Relaxed point defects in Zn2SnO4 (P4322)

Each is one defect in a periodic cell, named by the atoms that it adds and removes. Nearby atoms may have rearranged, and its site needn't be the most stable one. Unless it was free, the lattice is the bulk crystal's, which may come from another functional.

One interstitial Zn atom (O64Sn16Zn33, charge +2), loosely relaxed in r2SCAN:
113
Lattice="6.1334 6.1334 -8.6155 6.1334 -6.1334 -8.6155 -6.1334 6.1334 -8.6155" pbc="T T T"
Zn 4.567 7.659 -22.633
O 7.693 3.194 -21.624
Zn 6.104 4.739 -21.556
O 4.533 3.174 -21.483
O 4.532 6.036 -21.511
Sn 4.72 2.985 -19.451
Zn 4.75 6.109 -19.458
O 3.207 4.529 -19.427
O 6.034 4.543 -19.438
O 3.204 1.521 -19.33
O 6.097 1.511 -19.346
O 9.351 1.521 -19.319
O 3.231 7.641 -19.291
Zn 1.416 4.636 -18.443
Zn 7.645 4.547 -18.284
Zn 1.56 10.702 -18.326
O 4.569 2.835 -17.385
Sn 3.07 1.36 -17.265
O 7.681 0.031 -17.177
O 1.526 0.065 -17.206
Zn 6.13 1.355 -17.222
Sn 9.176 1.403 -17.231
O 1.593 6.163 -17.188
Sn 3.023 7.618 -17.244
O 1.55 9.071 -17.154
O 7.716 2.9 -17.135
O 1.775 3.084 -17.146
O 4.472 6.131 -17.106
Zn 3.53 4.389 -16.933
O 9.062 1.525 -15.161
O 0.048 1.553 -15.185
O 2.912 1.561 -15.193
Zn 4.881 5.728 -15.204
O 2.91 7.72 -15.168
Zn 1.362 -0.017 -15.087
Zn 7.502 -0.042 -15.084
O 6.196 1.537 -15.125
Sn 1.416 3.032 -15.075
Sn 7.591 3.014 -15.059
Zn 1.336 6.132 -15.055
O 0.046 7.686 -15.147
Sn 1.399 9.204 -15.075
O 2.906 -1.587 -14.993
O 0.07 4.543 -15.034
O 2.932 4.577 -15.015
O 0.033 10.698 -15.032
O 6.337 4.574 -14.915
Zn 4.565 1.568 -14.024
Zn -1.564 7.644 -14.003
O 4.573 6.038 -13.164
O 7.681 -2.967 -13
Zn 6.081 -1.348 -12.954
O 1.513 -0.053 -12.991
O 7.68 -0.102 -12.959
O 1.589 3.182 -13.021
O 7.753 3.152 -12.984
O 1.577 6.045 -12.983
Sn 9.17 -1.478 -12.925
Sn 3.015 -1.409 -12.908
O 4.514 -0.038 -12.876
Sn -3.03 4.645 -12.91
Zn 0.007 4.722 -12.923
Sn 3.058 4.667 -12.909
O -1.544 6.034 -12.87
O 4.526 -2.866 -12.814
O -1.546 3.154 -12.833
O 4.555 3.205 -12.834
Zn 6.217 4.699 -12.841
Zn 1.565 7.668 -11.861
Zn 1.551 1.543 -11.849
Zn 7.691 1.518 -11.845
O 5.987 -1.559 -10.87
O 3.233 4.584 -10.859
Sn 4.649 -3.077 -10.761
O 3.155 -1.591 -10.841
Zn 4.697 0.011 -10.786
Sn -1.418 3.027 -10.774
Sn 4.698 3.046 -10.769
O -2.912 4.502 -10.838
O -0.036 4.512 -10.828
O 6.055 4.574 -10.823
Zn -1.348 6.08 -10.769
O 6.043 -4.581 -10.72
O -0.069 1.502 -10.7
O 6.073 1.549 -10.705
O 3.184 1.581 -10.689
Zn 4.742 6.107 -10.706
Zn 1.561 4.555 -9.681
O 4.565 -3.248 -8.703
O 4.556 0.04 -8.676
Zn 0.036 1.394 -8.656
O -1.562 2.876 -8.698
O 4.539 2.91 -8.706
O -1.563 6.139 -8.68
Zn 6.073 -4.821 -8.617
Sn 3.06 1.42 -8.622
Zn 6.111 1.36 -8.614
O 4.529 6.151 -8.65
O 1.552 0.046 -8.547
O 1.564 2.902 -8.518
Zn 4.588 -1.589 -7.553
Zn -1.574 4.546 -7.538
Zn 4.531 4.537 -7.52
O -0.004 1.482 -6.518
O 2.914 1.547 -6.543
O 2.984 -1.641 -6.365
Zn 1.571 -0.043 -6.435
Sn 1.403 3.019 -6.448
O 0.032 4.514 -6.403
O 2.887 4.513 -6.373
Zn -1.634 1.766 -5.34
O 1.617 -0.096 -4.331
Zn 1.55 1.522 -3.226

One interstitial Sn atom (O64Sn17Zn32, charge +4), loosely relaxed in r2SCAN:
113
Lattice="6.1334 6.1334 -8.6155 6.1334 -6.1334 -8.6155 -6.1334 6.1334 -8.6155" pbc="T T T"
Zn 4.548 7.665 -22.615
O 7.661 3.167 -21.631
Zn 6.106 4.728 -21.556
O 4.519 3.181 -21.454
O 4.521 6.032 -21.496
Zn 4.83 6.16 -19.501
Sn 4.764 2.971 -19.442
O 6.032 4.551 -19.429
O 3.231 1.539 -19.292
O 6.12 1.515 -19.281
O 9.361 1.485 -19.313
O 3.21 4.571 -19.34
O 3.263 7.683 -19.275
Zn 7.649 4.544 -18.27
O 4.418 3 -17.359
O 1.696 6.1 -17.368
O 4.609 0.042 -17.264
Sn 3.029 4.51 -17.253
O 1.523 0.04 -17.191
O 7.722 0.024 -17.187
O 10.691 0.032 -17.245
Sn 3.064 1.322 -17.227
Zn 6.178 1.328 -17.202
Sn 9.201 1.411 -17.223
Sn 3.064 7.71 -17.229
O 1.521 9.05 -17.164
O 7.703 2.883 -17.14
O 1.675 2.979 -17.107
O 4.404 6.084 -17.115
Zn 4.826 5.561 -15.259
O 0.013 1.515 -15.161
O 2.901 1.538 -15.165
O 0.038 7.665 -15.162
O 2.867 7.671 -15.187
Zn 1.334 -0.046 -15.086
Zn 7.514 -0.043 -15.136
O 6.221 1.531 -15.109
O 9.041 1.502 -15.134
Sn 7.612 3.032 -15.077
O 2.906 4.569 -15.143
Sn 1.382 9.194 -15.073
O 6.189 -1.583 -15.002
O 9.001 -1.569 -14.976
Sn 1.371 2.971 -15.013
O 0.1 4.549 -15.029
O 0.006 10.67 -15.02
O 6.374 4.591 -14.928
Zn 1.302 6.158 -14.944
Zn 4.57 1.543 -14.029
Zn -1.573 7.657 -13.995
O 4.572 5.989 -13.258
O 7.694 -2.942 -12.996
Zn 6.015 -1.389 -12.997
O 1.502 -0.074 -12.988
O 1.615 3.18 -12.999
O 7.772 3.235 -13.012
O 1.611 6.033 -12.951
Sn 9.183 -1.487 -12.932
Sn 2.995 -1.448 -12.918
O 4.481 -0.057 -12.89
O 4.566 3.187 -12.853
Sn 3.078 4.648 -12.897
Sn -2.996 4.7 -12.933
Zn 0.024 4.731 -12.903
Zn 6.244 4.774 -12.854
O -1.5 6.067 -12.855
O 4.488 -2.919 -12.842
O -1.53 3.176 -12.832
O 7.688 -0.124 -12.636
Zn 7.773 1.736 -11.873
Zn 1.572 1.514 -11.845
Zn 1.585 7.67 -11.829
O 3.119 -1.64 -10.854
O 5.894 -1.559 -10.929
O 3.278 4.564 -10.86
Sn 4.651 -3.117 -10.778
Zn 4.539 -0.043 -10.781
Sn 4.737 3.01 -10.795
Sn -1.38 3.07 -10.777
O -2.893 4.524 -10.842
O -0.004 4.545 -10.821
O 6.083 4.54 -10.848
Zn -1.34 6.092 -10.759
O 6.043 -4.617 -10.736
O -0.04 1.538 -10.678
O 6.143 1.484 -10.692
O 3.207 1.57 -10.692
Zn 4.766 6.068 -10.65
Zn 7.368 -0.469 -10.62
Zn -4.565 4.579 -9.723
Zn 1.609 4.561 -9.691
O 4.564 -3.248 -8.71
O 4.572 0.055 -8.68
O -1.524 2.916 -8.686
O 4.554 2.918 -8.726
Zn 6.1 -4.778 -8.631
O 1.562 0.059 -8.559
Zn 0.076 1.428 -8.643
Sn 3.068 1.433 -8.613
Zn 6.059 1.422 -8.578
O 1.59 2.925 -8.514
Zn 4.616 -1.589 -7.574
Zn -1.565 4.578 -7.505
Zn 4.526 4.552 -7.534
O 0.01 1.504 -6.549
O 2.933 1.575 -6.54
O 3.011 -1.624 -6.381
Zn 1.562 -0.017 -6.444
Sn 1.409 3.026 -6.445
O -3.241 4.517 -6.391
Zn -1.614 1.716 -5.381
O 1.651 -0.046 -4.338
Zn 1.563 1.553 -3.201

One interstitial Sn atom (O64Sn17Zn32, charge +2), loosely relaxed in r2SCAN:
113
Lattice="6.1334 6.1334 -8.6155 6.1334 -6.1334 -8.6155 -6.1334 6.1334 -8.6155" pbc="T T T"
O 6.188 4.576 -23.644
O 7.709 3.219 -21.625
Zn 6.143 4.768 -21.565
O 4.547 3.21 -21.493
O 4.573 6.077 -21.493
Sn 4.678 3.035 -19.459
O 3.187 4.565 -19.484
O 6.045 4.569 -19.484
Zn 4.73 6.196 -19.473
O 3.204 1.577 -19.29
O 6.091 1.604 -19.264
O 9.332 1.587 -19.293
O 3.236 7.731 -19.289
Zn 1.403 4.58 -18.539
O 4.404 3.044 -17.355
O 10.722 0.055 -17.29
O 4.451 6.208 -17.273
O 1.545 0.103 -17.18
O 4.587 0.123 -17.244
O 7.742 0.066 -17.155
Zn 6.198 1.344 -17.208
Sn 3.046 1.441 -17.221
Sn 9.245 1.433 -17.216
O 1.659 6.113 -17.213
Sn 3.029 7.682 -17.238
O 1.533 9.081 -17.15
O 7.808 2.945 -17.081
O 1.657 3.089 -17.111
Zn 3.168 4.655 -16.813
Sn 5.885 4.712 -16.764
O 0.044 1.56 -15.152
O 2.908 1.613 -15.159
O 0.055 7.69 -15.153
O 2.903 7.715 -15.173
Zn 1.368 0.004 -15.087
Zn 7.529 -0.005 -15.085
O 9.142 1.531 -15.133
O 6.242 1.622 -15.137
Sn 1.409 9.208 -15.069
O 9.069 -1.575 -15.008
Sn 1.377 3.049 -14.988
O 0.041 4.574 -14.973
Zn 1.329 6.16 -14.975
Sn 7.73 3.002 -14.937
O 2.825 4.58 -14.928
O 6.398 4.586 -14.783
Zn -1.522 1.575 -13.959
Zn 4.585 1.618 -14.027
Zn -1.539 7.67 -13.986
Zn 4.574 7.671 -14.021
O 7.716 -2.914 -13.008
Sn 3.079 -1.412 -12.997
Sn 9.199 -1.416 -12.954
Zn 6.111 -1.343 -12.99
O 1.568 -0.048 -12.986
O 7.703 -0.047 -12.983
O 4.536 -2.934 -12.891
O 4.559 -0.029 -12.934
O 1.59 3.212 -12.945
O 7.815 3.188 -12.902
Sn 3.098 4.713 -12.883
Zn 0.037 4.772 -12.862
O 1.588 6.085 -12.921
O -1.516 3.212 -12.8
O 4.579 3.22 -12.822
Sn -2.996 4.712 -12.849
Zn 6.186 4.781 -12.799
O -1.515 6.1 -12.805
O 4.592 6.089 -12.845
Zn 7.702 1.536 -11.808
Zn 1.577 1.552 -11.832
Zn 1.563 7.71 -11.831
O 3.24 -1.564 -10.927
O 5.984 -1.549 -10.943
Sn 4.681 -3.098 -10.827
Zn 4.711 0.031 -10.826
Sn 4.718 3.06 -10.755
O -2.879 4.57 -10.784
O -0.028 4.585 -10.765
O 3.243 4.561 -10.823
O 6.09 4.563 -10.781
O 6.092 -4.545 -10.701
O 6.086 1.543 -10.688
O -0.045 1.561 -10.67
O 3.219 1.572 -10.678
Sn -1.392 3.089 -10.75
Zn -1.348 6.138 -10.715
Zn 4.77 6.132 -10.746
Zn 1.686 -1.596 -9.859
Zn -4.559 4.608 -9.681
Zn 1.612 4.598 -9.677
O 4.591 -3.192 -8.734
O 4.581 0.034 -8.681
O -1.549 2.947 -8.673
O 4.572 2.918 -8.688
Zn 6.116 -4.734 -8.618
O 1.577 0.064 -8.573
Zn 6.13 1.339 -8.612
Sn 3.104 1.43 -8.607
Zn 0.066 1.575 -8.618
O 1.62 2.945 -8.518
Zn 4.602 -1.569 -7.537
Zn -1.554 4.617 -7.535
Zn 4.584 4.574 -7.55
O 0.095 1.54 -6.534
O 2.953 1.582 -6.53
Sn 1.446 3.082 -6.45
O -3.227 4.563 -6.431
O 0.071 4.574 -6.43
O 3.011 -1.577 -6.304
Zn 1.558 0.091 -6.271
O 1.639 -0.048 -4.254
Zn 1.566 1.598 -3.208

One interstitial Sn atom (O64Sn17Zn32, charge +3, atomic moments summing to 0.8 μB), loosely relaxed in r2SCAN:
113
Lattice="6.1334 6.1334 -8.6155 6.1334 -6.1334 -8.6155 -6.1334 6.1334 -8.6155" pbc="T T T"
Zn 6.143 4.77 -21.661
O 7.688 3.254 -21.626
O 4.63 3.248 -21.478
O 4.613 6.069 -21.499
Sn 4.69 3.04 -19.454
O 3.248 4.585 -19.494
Zn 4.725 6.212 -19.489
O 6.093 1.607 -19.255
O 9.316 1.64 -19.3
O 3.239 7.704 -19.276
O 3.211 1.617 -19.248
O 6.07 4.583 -19.09
Zn 1.461 4.583 -18.538
O 10.694 0.069 -17.302
O 4.526 3.148 -17.299
O 1.549 0.109 -17.181
O 4.569 0.13 -17.242
O 7.739 0.095 -17.173
Zn 6.173 1.315 -17.199
Sn 3.043 1.457 -17.189
Sn 9.23 1.464 -17.246
O 1.691 6.1 -17.201
O 4.539 6.122 -17.227
Sn 3.05 7.651 -17.224
O 1.546 9.052 -17.158
O 1.714 3.108 -17.09
O 7.627 3.11 -17.084
Sn 5.958 4.663 -16.95
Zn 3.178 4.659 -16.736
O 0.039 1.558 -15.161
O 9.12 1.581 -15.175
O 0.053 7.68 -15.152
O 2.909 7.703 -15.169
Zn 1.375 0.002 -15.098
Zn 7.54 -0.005 -15.094
O 2.908 1.614 -15.139
O 6.238 1.609 -15.147
Sn 1.413 9.197 -15.087
O 0.059 10.708 -15.084
Sn 1.366 3.052 -14.961
O 0.017 4.572 -14.958
O 6.306 4.582 -14.984
Zn 1.323 6.155 -14.952
Sn 7.684 3.019 -14.929
O 2.795 4.583 -14.882
Zn -1.53 1.584 -13.976
Zn 4.591 1.63 -14.022
Zn 4.582 7.644 -14.028
Zn -1.54 7.675 -13.996
O 7.761 -2.93 -13.006
Sn 3.113 -1.419 -13.031
Sn 9.22 -1.417 -12.965
Zn 6.133 -1.337 -13.003
O 1.563 -0.079 -12.968
O 4.584 -0.024 -12.959
O 7.734 -0.036 -12.997
O 4.567 -2.95 -12.921
O 1.563 3.205 -12.917
O 7.735 3.22 -12.908
Sn 3.074 4.708 -12.857
Zn 0.012 4.786 -12.853
O 1.568 6.09 -12.896
O -1.562 3.209 -12.802
O 4.582 3.229 -12.811
Sn -3.029 4.72 -12.843
Zn 6.142 4.76 -12.827
O -1.552 6.117 -12.797
O 4.583 6.077 -12.834
Zn 1.567 1.537 -11.824
Zn 7.699 1.539 -11.805
Zn 1.558 7.732 -11.844
O 6.05 -1.558 -10.955
O 3.354 -1.537 -10.985
Sn 4.735 -3.099 -10.856
Zn 4.762 0.029 -10.844
Sn -1.406 3.088 -10.753
O -2.894 4.57 -10.784
O -0.043 4.587 -10.756
O 3.235 4.552 -10.804
O 6.083 4.556 -10.773
O 6.109 -4.563 -10.679
O 3.207 1.544 -10.67
O 6.093 1.535 -10.677
O -0.057 1.556 -10.659
Sn 4.716 3.05 -10.742
Zn -1.357 6.139 -10.713
Zn 4.779 6.119 -10.747
Zn 1.904 -1.56 -9.885
Zn -4.573 4.6 -9.669
Zn 1.602 4.589 -9.677
O 4.547 -3.167 -8.748
O 4.545 0.016 -8.684
O -1.562 2.936 -8.674
O 4.561 2.889 -8.684
Zn 6.1 -4.759 -8.607
O 1.468 -0.043 -8.573
Zn 6.124 1.327 -8.604
Sn 3.079 1.412 -8.607
Zn 0.033 1.591 -8.607
O 1.612 2.917 -8.523
Zn 4.574 4.566 -7.593
Zn 4.583 -1.568 -7.512
Zn -1.549 4.611 -7.537
O 0.097 1.542 -6.541
O 2.94 1.549 -6.538
Sn 1.456 3.072 -6.449
O -3.226 4.561 -6.45
O 0.086 4.574 -6.445
O 2.947 4.554 -6.4
O 2.961 -1.563 -6.3
Zn 1.502 0.08 -6.27
O 1.58 -0.067 -4.265
Zn 1.575 1.581 -3.201

O in place of one Zn atom (O65Sn16Zn31, charge +2), loosely relaxed in r2SCAN:
112
Lattice="6.1334 6.1334 -8.6155 6.1334 -6.1334 -8.6155 -6.1334 6.1334 -8.6155" pbc="T T T"
O 6.228 4.578 -23.559
Zn 4.533 7.696 -22.546
O 7.739 3.192 -21.588
Sn 3.076 4.7 -21.521
Zn 6.143 4.723 -21.471
O 4.578 6.061 -21.455
O 4.568 3.194 -21.439
O 3.227 4.555 -19.457
Sn 4.72 3.072 -19.373
O 6.09 4.575 -19.425
Zn 4.75 6.15 -19.372
O 9.411 1.523 -19.281
O 3.18 1.576 -19.288
O 6.077 1.552 -19.297
O 3.19 7.739 -19.293
Zn 1.5 10.49 -18.465
Zn 1.589 4.606 -18.289
O 4.435 0.08 -17.276
O 4.578 2.949 -17.31
O 4.572 6.213 -17.289
O 1.156 -0.015 -17.155
O 7.834 0.08 -17.189
Zn 6.134 1.359 -17.232
Sn 3.049 1.558 -17.23
Sn 9.222 1.557 -17.236
O 7.69 2.948 -17.154
O 1.563 6.225 -17.167
Sn 3.074 7.579 -17.225
O 1.615 2.98 -17.146
O 1.572 9.082 -17.124
Zn 4.55 4.604 -16.162
O 2.856 1.524 -15.185
O 6.191 1.55 -15.166
O 9.088 1.576 -15.178
O 2.941 7.731 -15.158
Zn 7.558 0.012 -15.089
Sn 1.339 3.07 -15.12
Sn 7.547 3.071 -15.09
Zn 1.356 6.141 -15.083
O 0.058 7.734 -15.131
O 9.103 -1.567 -14.997
O 2.903 -1.526 -14.975
O 6.214 -1.535 -15.05
O 2.886 4.536 -15.023
O 0.012 4.591 -15.021
O 6.177 4.574 -15.04
Sn 1.465 9.198 -15.04
Zn 1.391 0.041 -14.885
O 0.069 1.516 -14.909
Zn 4.566 1.535 -14.023
Zn -1.558 7.674 -13.995
O 7.73 -2.909 -13.034
O 7.718 -0.056 -12.999
O 1.549 3.21 -13.025
O 7.699 3.194 -13.024
Sn 3.036 4.675 -12.97
Zn 6.125 4.722 -12.994
O 4.556 6.043 -12.961
O 1.561 6.077 -12.983
Sn 3.097 -1.457 -12.88
Zn 6.145 -1.366 -12.933
O 1.579 -0.088 -12.889
O 4.574 -0.057 -12.867
O 4.529 3.191 -12.876
Zn -0.01 4.769 -12.916
O -1.583 6.078 -12.851
O 4.583 -2.925 -12.824
O -1.597 3.224 -12.815
Zn 7.691 1.539 -11.855
Zn 1.538 1.586 -11.841
Zn 1.567 7.669 -11.825
Zn 4.742 6.175 -10.964
O -2.969 4.567 -10.851
O 3.231 4.604 -10.874
O 6.039 4.579 -10.903
O 3.246 -1.596 -10.827
O 6.121 -1.542 -10.828
Zn 4.778 0.008 -10.766
Sn -1.442 3.085 -10.752
Sn 4.669 3.063 -10.808
O -0.08 4.6 -10.799
Zn -1.424 6.147 -10.762
Sn 4.793 -3.064 -10.727
O -0.07 1.586 -10.704
O 3.193 1.596 -10.693
O 6.077 1.6 -10.718
Zn 1.583 -1.531 -9.686
Zn 1.567 4.587 -9.711
O 4.519 -3.151 -8.702
O 4.572 0.091 -8.682
O 4.563 2.949 -8.723
O -1.591 2.954 -8.687
O 4.975 6.12 -8.687
O 6.134 -5.358 -8.616
O 1.564 0.08 -8.561
Zn 0.001 1.401 -8.617
Sn 3.062 1.446 -8.627
Zn 6.134 1.395 -8.617
O 1.592 2.954 -8.547
Zn 4.544 -1.527 -7.559
Zn -1.566 4.588 -7.524
Zn 4.635 4.361 -7.385
O 2.945 1.606 -6.558
Zn 1.384 0.016 -6.478
O 0.069 1.585 -6.53
Sn 1.441 3.085 -6.482
O 2.907 -1.58 -6.391
Zn -1.538 1.583 -5.393
O 1.557 -0.073 -4.394
Sn 3.059 -1.433 -4.327
Zn 1.6 1.563 -3.303
O -0.068 1.517 -2.322

O in place of one Zn atom (O65Sn16Zn31, charge -2), loosely relaxed in r2SCAN:
112
Lattice="6.1334 6.1334 -8.6155 6.1334 -6.1334 -8.6155 -6.1334 6.1334 -8.6155" pbc="T T T"
Zn 4.555 7.694 -22.6
O 7.695 3.21 -21.598
Sn 3.078 4.726 -21.545
Zn 6.144 4.765 -21.528
O 4.57 6.08 -21.453
O 4.554 3.204 -21.437
O 3.224 4.563 -19.472
Sn 4.727 3.079 -19.359
O 6.092 4.581 -19.413
Zn 4.762 6.135 -19.359
O 3.256 1.574 -19.312
O 6.089 1.575 -19.345
O 9.351 1.57 -19.282
O 3.211 7.714 -19.276
Zn 1.571 4.575 -18.303
Zn 1.547 10.706 -18.301
O 4.57 0.098 -17.286
O 4.566 2.918 -17.312
O 4.57 6.188 -17.26
O 7.673 0.105 -17.157
Sn 2.982 1.428 -17.24
Zn 6.122 1.405 -17.214
Sn 9.264 1.444 -17.176
O 1.578 6.202 -17.171
Zn 0.011 7.511 -17.22
Sn 3.079 7.569 -17.198
O 7.67 2.915 -17.112
O 1.702 3.033 -17.127
O 1.58 9.037 -17.125
Zn 4.545 4.543 -16.138
Zn 1.204 0.012 -15.214
O 2.911 1.588 -15.161
Zn 7.491 0.012 -15.073
O 6.173 1.571 -15.091
O 9.03 1.582 -15.107
Sn 1.383 3.041 -15.114
Sn 7.543 3.067 -15.058
Zn 1.404 6.114 -15.065
O 0.086 7.686 -15.114
O 2.958 7.704 -15.127
O 2.923 -1.591 -14.969
O 6.174 -1.558 -15.024
O 9.053 -1.554 -14.995
O 0.051 1.571 -14.959
O 0.05 4.587 -15.005
O 2.914 4.562 -14.977
O 6.176 4.574 -15
Sn 1.462 9.193 -15.049
O 0.036 10.642 -14.99
Zn 4.524 1.558 -14.012
Zn -1.525 7.692 -13.992
O 7.773 -2.878 -13.06
O 1.545 -0.055 -12.969
O 7.686 -0.062 -12.955
O 1.566 3.223 -13.004
O 7.713 3.197 -12.988
O 1.569 6.078 -12.952
Sn 3.047 -1.4 -12.908
Zn 6.111 -1.401 -12.905
O 4.565 -0.039 -12.857
Sn -3.036 4.655 -12.921
Sn 3.057 4.682 -12.918
Zn 0.02 4.752 -12.908
Zn 6.133 4.804 -12.888
O -1.562 6.069 -12.86
O 4.496 -2.858 -12.827
O -1.561 3.197 -12.804
O 4.545 3.186 -12.835
O 4.544 6.038 -12.828
Zn 1.532 1.571 -11.877
Zn 7.692 1.555 -11.834
Zn 1.597 7.699 -11.819
O 3.203 -1.555 -10.841
O 6.076 -1.581 -10.801
Zn 4.743 -0.036 -10.752
Sn 4.691 3.025 -10.784
O -2.918 4.546 -10.85
O 3.193 4.507 -10.846
O 6.079 4.509 -10.829
O -0.043 4.569 -10.794
Sn 4.724 -3.103 -10.708
O 6.071 1.533 -10.711
O -0.058 1.571 -10.684
O 3.181 1.559 -10.683
Sn -1.424 3.075 -10.736
Zn -1.352 6.137 -10.741
Zn 4.735 6.036 -10.577
O 5.988 -4.741 -10.17
Zn 1.597 -1.592 -9.662
Zn 1.588 4.626 -9.653
O 4.371 -3.064 -8.69
O 4.572 0.076 -8.652
O -1.573 2.936 -8.672
O 4.568 2.894 -8.707
Zn -0.003 1.368 -8.583
Sn 3.068 1.434 -8.613
O 4.391 6.048 -8.612
O 1.57 0.058 -8.539
O 1.582 2.932 -8.53
O -4.435 6.049 -8.506
Zn 4.573 -1.546 -7.519
Zn 4.571 4.528 -7.514
Zn -1.603 4.631 -7.532
Zn 1.386 -0.012 -6.458
O 0.072 1.573 -6.478
O 2.945 1.599 -6.54
Sn 1.432 3.095 -6.479
O 2.924 -1.592 -6.365
Zn -1.522 1.573 -5.258
O 1.629 -0.103 -4.405
Zn 1.872 1.565 -3.423
O 0.022 1.758 -3.04

O in place of one Zn atom (O65Sn16Zn31, charge -4), loosely relaxed in r2SCAN:
112
Lattice="6.1334 6.1334 -8.6155 6.1334 -6.1334 -8.6155 -6.1334 6.1334 -8.6155" pbc="T T T"
Zn 4.487 7.706 -22.551
O 7.71 3.185 -21.629
Zn 6.154 4.813 -21.6
O 4.539 3.168 -21.468
O 4.515 6.035 -21.486
O 6.068 4.545 -19.451
O 3.235 4.556 -19.518
Sn 4.714 3.036 -19.367
Zn 4.738 6.096 -19.394
O 9.393 1.525 -19.25
O 3.174 1.582 -19.287
O 3.159 7.727 -19.312
Zn 7.709 4.527 -18.366
Zn 1.561 10.614 -18.373
Zn 1.58 4.608 -18.296
O 4.836 2.815 -17.365
O 4.57 0.105 -17.314
Zn 6.154 1.335 -17.27
O 4.54 6.188 -17.313
O 7.752 0.052 -17.17
Sn 2.875 1.441 -17.19
Sn 9.297 1.419 -17.182
O 7.748 2.891 -17.157
O 1.522 6.26 -17.179
Sn 3.053 7.565 -17.222
O 10.753 -0.01 -17.138
O 1.549 9.019 -17.145
O 2.531 3.619 -17.02
O 0.853 1.949 -16.831
Zn 4.293 4.431 -16.29
Zn 0.339 0.269 -16.003
Sn 1.424 3.038 -15.201
O 2.927 7.723 -15.16
Zn 7.488 -0.027 -15.083
O 6.222 1.516 -15.08
O 9.052 1.575 -15.126
O 3.052 1.727 -15.144
Sn 7.514 3.062 -15.12
O 6.127 4.535 -15.061
O 0.083 7.743 -15.107
Sn 1.453 9.293 -15.092
O -0.02 10.713 -15.063
O 0.06 4.58 -15.044
Zn 1.416 6.148 -15.044
O 2.913 4.725 -14.849
O 0.197 1.537 -14.345
Zn 4.567 1.548 -13.994
Zn -1.547 7.689 -14.02
Zn 4.536 7.693 -13.952
O 7.7 -2.959 -13.044
O 7.692 -0.105 -12.979
O 7.697 3.189 -13.034
O 1.569 3.343 -12.995
Zn 6.083 4.742 -12.97
Sn 3.09 -1.456 -12.904
Sn 9.194 -1.486 -12.929
Zn 6.121 -1.424 -12.924
O 4.607 -0.08 -12.856
Zn 0.013 4.768 -12.941
Sn 3.056 4.753 -12.859
O -1.591 6.068 -12.903
O 1.544 6.122 -12.903
O 4.595 -2.94 -12.784
O -1.624 3.24 -12.831
O 4.556 3.216 -12.825
O 4.583 6.089 -12.812
O 1.591 -0.216 -12.682
Zn 1.156 1.569 -12.366
Zn 7.664 1.534 -11.875
Zn 1.611 7.727 -11.815
O -2.939 4.557 -10.906
O 3.273 -1.639 -10.823
O 6.12 -1.567 -10.786
Zn 4.734 -0.024 -10.764
O -0.121 1.567 -10.789
Sn 4.673 3.02 -10.786
Sn -1.47 3.073 -10.774
O 6.074 4.503 -10.835
O -0.088 4.566 -10.806
O 3.235 4.564 -10.79
O -0.058 7.652 -10.815
Sn 4.791 -3.118 -10.684
O 3.239 1.544 -10.686
O 6.078 1.547 -10.723
Zn -1.425 6.141 -10.744
Zn 4.906 6.133 -10.626
Zn 1.547 4.577 -9.712
O 4.437 -3.121 -8.676
Zn -0.03 1.341 -8.672
Sn 3.027 1.399 -8.665
O -1.599 2.932 -8.717
O 4.541 2.882 -8.701
O 1.531 0.028 -8.593
O 4.554 0.06 -8.642
Zn 6.11 1.388 -8.582
O 1.543 2.905 -8.561
O -4.219 5.767 -8.461
Zn -1.657 4.658 -7.59
Zn 4.578 -1.563 -7.529
Zn 4.46 4.437 -7.535
O 2.905 1.571 -6.582
Zn 1.298 -0.048 -6.51
O 0.014 1.536 -6.537
Sn 1.378 3.029 -6.494
O 2.889 -1.579 -6.404
O 0.036 4.544 -6.444
O 2.871 4.517 -6.383
O -3.075 4.406 -6.296
O 1.543 -0.077 -4.408
Sn 3.041 -1.434 -4.347
Zn 1.581 1.533 -3.252
O -0.05 1.529 -2.287
